Relaxed point defects in Ir19Al14Si28 (I4/mmm)

Each is one defect in a periodic cell, named by the atoms that it adds and removes. Nearby atoms may have rearranged, and its site needn't be the most stable one. Unless it was free, the lattice is the bulk crystal's, which may come from another functional.

One Ir vacancy (Al14Ir18Si28), relaxed in r2SCAN:
60
Lattice="-8.5507 0 0 4.2754 4.2754 12.5219 17.1014 17.1014 25.0438" pbc="T T T"
Ir -5.676 0 0
Ir -2.874 0 0
Ir -4.275 1.408 4.112
Al 0 2.133 4.183
Si -2.868 2.868 5.508
Si 2.868 2.868 5.508
Al 0 4.275 6.261
Ir 4.275 4.275 6.911
Al -2.142 4.275 8.339
Al 2.142 4.275 8.339
Ir 0 5.683 8.41
Ir 4.275 4.275 9.738
Si 0 4.275 10.463
Si 2.871 5.679 11.143
Si 5.679 5.679 11.143
Al 0 6.417 12.522
Ir 4.275 7.15 12.522
Al 2.134 8.551 12.522
Al 6.417 8.551 12.522
Si 2.871 5.679 13.901
Si 5.679 5.679 13.901
Ir 8.551 8.551 13.914
Si 4.275 8.551 14.581
Si 1.408 7.143 15.293
Si 7.143 7.143 15.293
Si 7.143 9.958 15.293
Si 9.958 9.958 15.293
Ir 2.867 8.551 16.634
Ir 5.683 8.551 16.634
Al 4.275 10.693 16.705
Si 7.143 9.958 18.03
Si 9.958 9.958 18.03
Al 8.551 12.826 18.783
Si 5.683 11.419 19.536
Si 11.419 11.419 19.536
Al 8.551 10.684 20.861
Ir 7.143 12.826 20.931
Ir 9.959 12.826 20.931
Si 5.683 11.418 22.273
Si 11.418 11.418 22.273
Si 11.418 14.234 22.273
Si 14.234 14.234 22.273
Si 8.551 12.826 22.985
Ir 12.826 12.826 23.652
Si 9.955 15.697 23.665
Si 15.697 15.697 23.665
Ir 8.551 14.227 25.044
Al 12.826 14.96 25.044
Si 9.955 15.697 26.423
Si 15.697 15.697 26.423
Si 12.826 17.101 27.103
Ir 17.101 17.101 27.828
Ir 12.826 15.693 29.156
Al 10.684 17.101 29.227
Al 14.968 17.101 29.227
Ir 17.101 17.101 30.654
Si 15.694 18.509 32.058
Si 18.509 18.509 32.058
Al 12.826 19.244 33.382
Ir 17.101 19.969 33.453
